Relaxed crystal structures

Co2MnAl (Fm-3m), relaxed in r2SCAN:
{"group": "Fm-3m", "cell": {"a": 5.661}, "sites": [["Mn", "4a", 0, 0, 0], ["Al", "4b", 0.5, 0.5, 0.5], ["Co", "8c", 0.25, 0.25, 0.25]]}

MnCoAl2 (I4/mmm), relaxed in r2SCAN:
{"group": "I4/mmm", "cell": {"a": 3.939, "c": 6.465}, "sites": [["Mn", "2a", 0, 0, 0], ["Co", "2b", 0, 0, 0.5], ["Al", "4d", 0, 0.5, 0.25]]}

MnCuZnAl (F-43m), relaxed in r2SCAN:
{"group": "F-43m", "cell": {"a": 6.007}, "sites": [["Mn", "4a", 0, 0, 0], ["Al", "4b", 0.5, 0.5, 0.5], ["Cu", "4c", 0.25, 0.25, 0.25], ["Zn", "4d", 0.75, 0.75, 0.75]]}

Mn2Cu3ZnAl2 (P-4m2), relaxed in r2SCAN:
{"group": "P-4m2", "cell": {"a": 4.192, "c": 6.002}, "sites": [["Zn", "1a", 0, 0, 0], ["Cu", "1b", 0.5, 0.5, 0], ["Cu", "1c", 0.5, 0.5, 0.5], ["Cu", "1d", 0, 0, 0.5], ["Mn", "2g", 0, 0.5, 0.2524], ["Al", "2g", 0, 0.5, 0.7396]]}

MnCoPdAl (F-43m), relaxed in r2SCAN:
{"group": "F-43m", "cell": {"a": 5.95}, "sites": [["Mn", "4a", 0, 0, 0], ["Al", "4b", 0.5, 0.5, 0.5], ["Co", "4c", 0.25, 0.25, 0.25], ["Pd", "4d", 0.75, 0.75, 0.75]]}

MnNiIrAl (F-43m), relaxed in r2SCAN:
{"group": "F-43m", "cell": {"a": 5.936}, "sites": [["Mn", "4a", 0, 0, 0], ["Al", "4b", 0.5, 0.5, 0.5], ["Ni", "4c", 0.25, 0.25, 0.25], ["Ir", "4d", 0.75, 0.75, 0.75]]}

MnCoPtAl (R-3m), relaxed in r2SCAN:
{"group": "R-3m", "cell": {"a": 4.203, "c": 20.691}, "sites": [["Mn", "3a", 0, 0, 0], ["Mn", "3b", 0, 0, 0.5], ["Co", "6c", 0, 0, 0.1245], ["Al", "6c", 0, 0, 0.243], ["Pt", "6c", 0, 0, 0.3761]]}

MnCoPtAl (P4/nmm), relaxed in r2SCAN:
{"group": "P4/nmm", "origin": 1, "cell": {"a": 4.157, "c": 6.044}, "sites": [["Co", "2a", 0, 0, 0], ["Pt", "2b", 0, 0, 0.5], ["Mn", "2c", 0, 0.5, 0.2206], ["Al", "2c", 0, 0.5, 0.7687]]}
